Relaxed surfaces of NiGeTeO6 (P42nm)

Miller indices refer to the conventional cell with roughly a = 4.5 Å, c = 8.9 Å. A slab's termination, or an adsorbate's site, needn't be the most stable one. Unless it was free, the lattice is the bulk crystal's, which may come from another functional.

A (100) slab (4 Ge, 4 Ni, 24 O and 4 Te atoms), relaxed in r2SCAN:
36
Lattice="4.543 0 0 0 8.9213 0 0 0 22.9133" pbc="T T F"
O 2.93 2.857 6.972
O 2.868 6.106 7.01
O 3.184 0.013 7.157
Ni 2.281 4.514 7.971
Ge 2.479 7.421 8.041
Te 2.407 1.49 8.082
O 1.356 8.885 8.748
O 1.255 2.885 8.86
O 1.284 6.039 8.867
O 3.644 1.547 9.503
O 3.663 4.424 9.483
O 3.608 7.399 9.488
Ge 0.051 2.964 10.329
Te 0.045 5.938 10.302
Ni 0.084 8.915 10.328
O 0.928 4.423 11.135
O 1.004 1.553 11.17
O 1.011 7.363 11.203
O 3.283 2.902 11.71
O 3.275 6.013 11.744
O 3.2 8.884 11.779
Te 2.316 1.478 12.612
Ni 2.355 4.454 12.586
Ge 2.323 7.424 12.585
O 1.336 2.938 13.426
O 1.372 6.007 13.411
O 1.391 8.885 13.43
O 3.555 1.578 14.046
O 3.526 7.346 14.054
O 3.628 4.424 14.166
Te 0.135 5.95 14.832
Ni 0.009 0.054 14.942
Ge 0.207 2.96 14.873
O 0.913 4.474 15.757
O 0.597 1.646 15.904
O 0.659 7.318 15.941

A (100) slab with OH added as an adsorbate (8 Ge, 1 H, 8 Ni, 49 O and 8 Te atoms, net moment 1 μB), relaxed in r2SCAN with the first 36 atoms held:
74
Lattice="-9.0861 0 0 -4.543 -8.9213 0 0 0 22.9133" pbc="T T F"
O -10.7 -6.065 5.722
O -6.156 -6.065 5.722
O -6.218 -2.815 5.76
O -1.675 -2.815 5.76
O -10.445 -8.908 5.907
O -5.902 -8.908 5.907
Ni -6.805 -4.407 6.721
Ni -2.262 -4.407 6.721
Te -11.222 -7.432 6.832
Te -6.679 -7.432 6.832
Ge -6.607 -1.5 6.791
Ge -2.064 -1.5 6.791
O -7.73 -0.037 7.498
O -3.187 -0.037 7.498
O -7.831 -6.036 7.61
O -3.288 -6.036 7.61
O -7.802 -2.883 7.617
O -3.259 -2.883 7.617
O -9.966 -4.497 8.233
O -5.423 -4.497 8.233
O -5.479 -1.523 8.238
O -0.936 -1.523 8.238
O -9.986 -7.375 8.253
O -5.443 -7.375 8.253
Ge -9.035 -5.958 9.079
Ge -4.492 -5.958 9.079
Te -9.041 -2.983 9.052
Te -4.498 -2.983 9.052
Ni -9.002 -0.007 9.078
Ni -4.459 -0.007 9.078
O -12.625 -7.369 9.92
O -8.082 -7.369 9.92
O -8.158 -4.498 9.885
O -3.615 -4.498 9.885
O -8.075 -1.558 9.953
O -3.532 -1.558 9.953
O -10.335 -6.017 10.451
O -5.786 -6.023 10.461
O -10.368 -2.907 10.5
O -5.807 -2.906 10.509
O -1.352 -0.051 10.496
O -5.901 -0.048 10.487
Te -11.289 -7.459 11.304
Te -6.745 -7.46 11.311
Ni -11.265 -4.457 11.361
Ni -6.706 -4.449 11.384
Ge -6.784 -1.519 11.375
Ge -2.232 -1.515 11.358
O -7.702 -0.002 12.131
O -3.15 -0.009 12.141
O -7.667 -6.012 12.17
O -3.131 -6.019 12.167
O -7.675 -2.9 12.262
O -3.135 -2.893 12.284
O -10.024 -7.368 12.749
O -0.927 -1.482 12.744
O -5.484 -1.424 12.739
O -5.487 -7.407 12.768
O -9.889 -4.529 12.849
O -5.346 -4.584 12.878
Ni -4.577 -8.877 13.547
Ni -9.136 -8.822 13.557
Ge -4.276 -5.956 13.578
Ge -8.812 -5.903 13.567
Te -9.023 -2.939 13.744
Te -4.423 -2.922 13.737
O -8.492 -7.357 14.523
O -3.921 -7.426 14.509
O -3.504 -4.563 14.517
O -8.081 -4.47 14.49
O -8.296 -1.363 14.506
O -3.775 -1.222 14.537
H -10.93 -3.791 14.999
O -10.391 -2.978 15.069

A (100) slab with OH added as an adsorbate (8 Ge, 1 H, 8 Ni, 49 O and 8 Te atoms, net moment 1 μB), relaxed in r2SCAN with the first 36 atoms held:
74
Lattice="-9.0861 0 0 -4.543 -8.9213 0 0 0 22.9133" pbc="T T F"
O -10.7 -6.065 5.722
O -6.156 -6.065 5.722
O -6.218 -2.815 5.76
O -1.675 -2.815 5.76
O -10.445 -8.908 5.907
O -5.902 -8.908 5.907
Ni -6.805 -4.407 6.721
Ni -2.262 -4.407 6.721
Te -11.222 -7.432 6.832
Te -6.679 -7.432 6.832
Ge -6.607 -1.5 6.791
Ge -2.064 -1.5 6.791
O -7.73 -0.037 7.498
O -3.187 -0.037 7.498
O -7.831 -6.036 7.61
O -3.288 -6.036 7.61
O -7.802 -2.883 7.617
O -3.259 -2.883 7.617
O -9.966 -4.497 8.233
O -5.423 -4.497 8.233
O -5.479 -1.523 8.238
O -0.936 -1.523 8.238
O -9.986 -7.375 8.253
O -5.443 -7.375 8.253
Ge -9.035 -5.958 9.079
Ge -4.492 -5.958 9.079
Te -9.041 -2.983 9.052
Te -4.498 -2.983 9.052
Ni -9.002 -0.007 9.078
Ni -4.459 -0.007 9.078
O -12.625 -7.369 9.92
O -8.082 -7.369 9.92
O -8.158 -4.498 9.885
O -3.615 -4.498 9.885
O -8.075 -1.558 9.953
O -3.532 -1.558 9.953
O -10.334 -6.005 10.478
O -5.814 -6.034 10.472
O -10.352 -2.903 10.496
O -5.823 -2.91 10.462
O -5.907 -0.049 10.49
O -1.359 -0.031 10.485
Te -6.771 -7.464 11.332
Ni -6.727 -4.465 11.312
Ge -6.756 -1.493 11.307
Ge -2.22 -1.49 11.302
Te -11.282 -7.443 11.408
Ni -11.265 -4.46 11.379
O -7.704 -2.923 12.146
O -7.74 -0.082 12.112
O -3.218 -5.991 12.219
O -3.141 -2.882 12.163
O -3.141 -0.031 12.166
O -7.611 -6.016 12.341
O -0.978 -1.465 12.746
O -10.089 -7.451 12.793
O -5.469 -7.444 12.772
O -5.378 -4.464 12.756
O -5.554 -1.59 12.771
O -10.103 -4.309 13.01
Ni -4.57 -8.917 13.544
Te -8.982 -2.968 13.519
Te -4.412 -2.997 13.539
Ni -9.114 -8.886 13.639
Ge -4.392 -6.032 13.677
Ge -7.777 -6.014 14.173
O -12.899 -7.542 14.471
O -3.733 -4.508 14.547
O -8.029 -4.278 14.6
O -8.461 -1.511 14.581
O -3.913 -1.663 14.69
O -8.376 -7.46 14.773
O -6.036 -5.964 14.847
H -5.939 -5.257 15.499

A (100) slab (8 Ge, 8 Ni, 48 O and 8 Te atoms), relaxed in r2SCAN with the first 36 atoms held:
72
Lattice="-9.0861 0 0 -4.543 -8.9213 0 0 0 22.9133" pbc="T T F"
O -10.7 -6.065 5.722
O -6.156 -6.065 5.722
O -6.218 -2.815 5.76
O -1.675 -2.815 5.76
O -10.445 -8.908 5.907
O -5.902 -8.908 5.907
Ni -6.805 -4.407 6.721
Ni -2.262 -4.407 6.721
Te -11.222 -7.432 6.832
Te -6.679 -7.432 6.832
Ge -6.607 -1.5 6.791
Ge -2.064 -1.5 6.791
O -7.73 -0.037 7.498
O -3.187 -0.037 7.498
O -7.831 -6.036 7.61
O -3.288 -6.036 7.61
O -7.802 -2.883 7.617
O -3.259 -2.883 7.617
O -9.966 -4.497 8.233
O -5.423 -4.497 8.233
O -5.479 -1.523 8.238
O -0.936 -1.523 8.238
O -9.986 -7.375 8.253
O -5.443 -7.375 8.253
Ge -9.035 -5.958 9.079
Ge -4.492 -5.958 9.079
Te -9.041 -2.983 9.052
Te -4.498 -2.983 9.052
Ni -9.002 -0.007 9.078
Ni -4.459 -0.007 9.078
O -12.625 -7.369 9.92
O -8.082 -7.369 9.92
O -8.158 -4.498 9.885
O -3.615 -4.498 9.885
O -8.075 -1.558 9.953
O -3.532 -1.558 9.953
O -10.334 -6.021 10.454
O -5.79 -6.021 10.455
O -10.358 -2.906 10.509
O -5.815 -2.906 10.51
O -5.901 -0.044 10.483
O -1.358 -0.044 10.483
Te -11.291 -7.458 11.308
Te -6.748 -7.458 11.308
Ni -11.254 -4.458 11.377
Ni -6.711 -4.458 11.377
Ge -6.772 -1.508 11.361
Ge -2.229 -1.508 11.362
O -7.704 -0.005 12.127
O -3.162 -0.005 12.128
O -7.675 -6.021 12.169
O -3.134 -6.021 12.168
O -7.671 -2.896 12.282
O -3.126 -2.895 12.284
O -5.488 -1.43 12.736
O -0.945 -1.428 12.735
O -10.031 -7.394 12.76
O -5.489 -7.394 12.762
O -9.897 -4.587 12.856
O -5.354 -4.586 12.858
Ni -9.126 -8.847 13.554
Ni -4.582 -8.847 13.553
Ge -8.825 -5.938 13.575
Ge -4.281 -5.939 13.576
Te -8.968 -2.939 13.731
Te -4.424 -2.939 13.732
O -8.48 -7.4 14.518
O -3.934 -7.401 14.518
O -8.061 -4.542 14.513
O -3.518 -4.543 14.514
O -8.288 -1.267 14.529
O -3.748 -1.265 14.532

A (100) slab (8 Ge, 8 Ni, 48 O and 8 Te atoms), relaxed in HSE06+D4 with the first 36 atoms held:
72
Lattice="-9.0861 0 0 -4.543 -8.9213 0 0 0 22.9133" pbc="T T F"
O -10.7 -6.065 5.722
O -6.156 -6.065 5.722
O -6.218 -2.815 5.76
O -1.675 -2.815 5.76
O -10.445 -8.908 5.907
O -5.902 -8.908 5.907
Ni -6.805 -4.407 6.721
Ni -2.262 -4.407 6.721
Te -11.222 -7.432 6.832
Te -6.679 -7.432 6.832
Ge -6.607 -1.5 6.791
Ge -2.064 -1.5 6.791
O -7.73 -0.037 7.498
O -3.187 -0.037 7.498
O -7.831 -6.036 7.61
O -3.288 -6.036 7.61
O -7.802 -2.883 7.617
O -3.259 -2.883 7.617
O -9.966 -4.497 8.233
O -5.423 -4.497 8.233
O -5.479 -1.523 8.238
O -0.936 -1.523 8.238
O -9.986 -7.375 8.253
O -5.443 -7.375 8.253
Ge -9.035 -5.958 9.079
Ge -4.492 -5.958 9.079
Te -9.041 -2.983 9.052
Te -4.498 -2.983 9.052
Ni -9.002 -0.007 9.078
Ni -4.459 -0.007 9.078
O -12.625 -7.369 9.92
O -8.082 -7.369 9.92
O -8.158 -4.498 9.885
O -3.615 -4.498 9.885
O -8.075 -1.558 9.953
O -3.532 -1.558 9.953
O -10.351 -6.035 10.437
O -5.808 -6.035 10.437
O -10.348 -2.9 10.465
O -5.805 -2.9 10.465
O -5.895 -0.028 10.514
O -1.352 -0.028 10.514
Te -11.313 -7.445 11.336
Te -6.77 -7.445 11.336
Ni -11.264 -4.469 11.307
Ni -6.721 -4.469 11.307
Ge -6.757 -1.488 11.306
Ge -2.214 -1.488 11.306
O -7.742 -5.995 12.142
O -3.199 -5.995 12.142
O -7.707 -2.904 12.126
O -3.164 -2.904 12.126
O -7.677 -0.028 12.153
O -3.134 -0.028 12.153
O -10.075 -7.331 12.745
O -5.532 -7.331 12.745
O -5.553 -1.605 12.757
O -1.01 -1.605 12.757
O -9.987 -4.485 12.893
O -5.444 -4.485 12.893
Te -8.941 -2.975 13.52
Te -4.398 -2.975 13.52
Ge -8.865 -5.95 13.581
Ge -4.322 -5.95 13.581
Ni -9.088 -8.855 13.662
Ni -4.545 -8.855 13.662
O -8.155 -4.434 14.432
O -3.612 -4.434 14.432
O -8.504 -7.254 14.615
O -3.961 -7.254 14.615
O -8.464 -1.641 14.658
O -3.921 -1.641 14.658

A (100) slab with OH added as an adsorbate (8 Ge, 1 H, 8 Ni, 49 O and 8 Te atoms, net moment 1 μB), relaxed in HSE06+D4 with the first 36 atoms held:
74
Lattice="-9.0861 0 0 -4.543 -8.9213 0 0 0 22.9133" pbc="T T F"
O -10.7 -6.065 5.722
O -6.156 -6.065 5.722
O -6.218 -2.815 5.76
O -1.675 -2.815 5.76
O -10.445 -8.908 5.907
O -5.902 -8.908 5.907
Ni -6.805 -4.407 6.721
Ni -2.262 -4.407 6.721
Te -11.222 -7.432 6.832
Te -6.679 -7.432 6.832
Ge -6.607 -1.5 6.791
Ge -2.064 -1.5 6.791
O -7.73 -0.037 7.498
O -3.187 -0.037 7.498
O -7.831 -6.036 7.61
O -3.288 -6.036 7.61
O -7.802 -2.883 7.617
O -3.259 -2.883 7.617
O -9.966 -4.497 8.233
O -5.423 -4.497 8.233
O -5.479 -1.523 8.238
O -0.936 -1.523 8.238
O -9.986 -7.375 8.253
O -5.443 -7.375 8.253
Ge -9.035 -5.958 9.079
Ge -4.492 -5.958 9.079
Te -9.041 -2.983 9.052
Te -4.498 -2.983 9.052
Ni -9.002 -0.007 9.078
Ni -4.459 -0.007 9.078
O -12.625 -7.369 9.92
O -8.082 -7.369 9.92
O -8.158 -4.498 9.885
O -3.615 -4.498 9.885
O -8.075 -1.558 9.953
O -3.532 -1.558 9.953
O -5.815 -6.051 10.449
O -5.818 -2.9 10.434
O -10.337 -6.023 10.455
O -10.344 -2.896 10.469
O -5.918 -0.041 10.472
O -1.368 -0.022 10.466
Te -6.77 -7.466 11.304
Ni -6.723 -4.464 11.277
Ge -6.75 -1.484 11.28
Ge -2.211 -1.482 11.276
Te -11.286 -7.448 11.375
Ni -11.255 -4.466 11.354
O -7.697 -2.912 12.115
O -3.128 -2.87 12.137
O -7.721 -0.073 12.089
O -3.117 -0.021 12.142
O -3.212 -6.006 12.183
O -7.598 -6.032 12.305
O -10.095 -7.45 12.742
O -5.458 -7.437 12.716
O -5.363 -4.454 12.712
O -5.546 -1.614 12.727
O -0.959 -1.471 12.689
O -10.107 -4.274 13.01
Ni -4.572 -8.909 13.494
Te -8.969 -2.956 13.468
Te -4.405 -3.002 13.478
Ni -9.119 -8.872 13.616
Ge -4.394 -6.02 13.614
Ge -7.779 -6 14.124
O -12.911 -7.533 14.413
O -3.74 -4.506 14.479
O -8.015 -4.267 14.524
O -8.493 -1.533 14.552
O -8.39 -7.425 14.743
O -3.949 -1.703 14.66
O -6.031 -5.961 14.77
H -5.925 -5.306 15.47
